Relaxed crystal structures

MoSn2 (P6222), relaxed in r2SCAN:
{"group": "P6_222", "cell": {"a": 5.513, "c": 14.241}, "sites": [["Mo", "3a", 0, 0, 0], ["Mo", "3c", 0.5, 0, 0], ["Sn", "6f", 0.5, 0, 0.3968], ["Sn", "6j", 0.1673, 0.3346, 0.5]]}

MoPt2 (Immm), relaxed in r2SCAN:
{"group": "Immm", "cell": {"a": 2.761, "b": 8.308, "c": 3.952}, "sites": [["Mo", "2a", 0, 0, 0], ["Pt", "4g", 0, 0.3367, 0]]}

MoAs2 (C2/m), relaxed in r2SCAN:
{"group": "C2/m", "cell": {"a": 9.065, "b": 3.328, "c": 7.74, "beta": 119.34}, "sites": [["Mo", "4i", 0.1543, 0, 0.2022], ["As", "4i", 0.4031, 0, 0.1049], ["As", "4i", 0.1457, 0, 0.5316]]}

MoPd2 (Immm), relaxed in r2SCAN:
{"group": "Immm", "cell": {"a": 2.74, "b": 8.207, "c": 3.95}, "sites": [["Mo", "2a", 0, 0, 0], ["Pd", "4g", 0, 0.3345, 0]]}

MoPd2 (P63/mmc), relaxed in r2SCAN:
{"group": "P6_3/mmc", "cell": {"a": 2.787, "c": 13.422}, "sites": [["Mo", "2b", 0, 0, 0.25], ["Pd", "4f", "1/3", "2/3", 0.0874]]}

MoPd2 (P2/m), relaxed in r2SCAN:
{"group": "P2/m", "cell": {"a": 4.898, "b": 2.739, "c": 13.502, "beta": 97.42}, "sites": [["Mo", "2m", 0.1876, 0, 0.0847], ["Mo", "2m", 0.9325, 0, 0.2488], ["Pd", "2n", 0.6896, 0.5, 0.0835], ["Pd", "2n", 0.4261, 0.5, 0.2459], ["Pd", "2m", 0.3004, 0, 0.4135], ["Pd", "2n", 0.8087, 0.5, 0.4133]]}

MoPt2 (P2/m), relaxed in r2SCAN:
{"group": "P2/m", "cell": {"a": 4.895, "b": 2.751, "c": 13.669, "beta": 97.38}, "sites": [["Mo", "2m", 0.1922, 0, 0.0839], ["Mo", "2m", 0.9256, 0, 0.2488], ["Pt", "2n", 0.6952, 0.5, 0.0829], ["Pt", "2n", 0.42, 0.5, 0.2427], ["Pt", "2m", 0.3038, 0, 0.4128], ["Pt", "2n", 0.8108, 0.5, 0.4126]]}

MoPd2 (C2/m), relaxed in r2SCAN:
{"group": "C2/m", "cell": {"a": 4.834, "b": 8.402, "c": 13.464, "beta": 98.08}, "sites": [["Mo", "8j", 0.1603, 0.3348, 0.0825], ["Mo", "4i", 0.8892, 0, 0.2461], ["Pd", "4i", 0.1765, 0, 0.0832], ["Pd", "8j", 0.8954, 0.3332, 0.2481], ["Pd", "4i", 0.2934, 0, 0.4147], ["Pd", "8j", 0.3026, 0.3364, 0.4139]]}
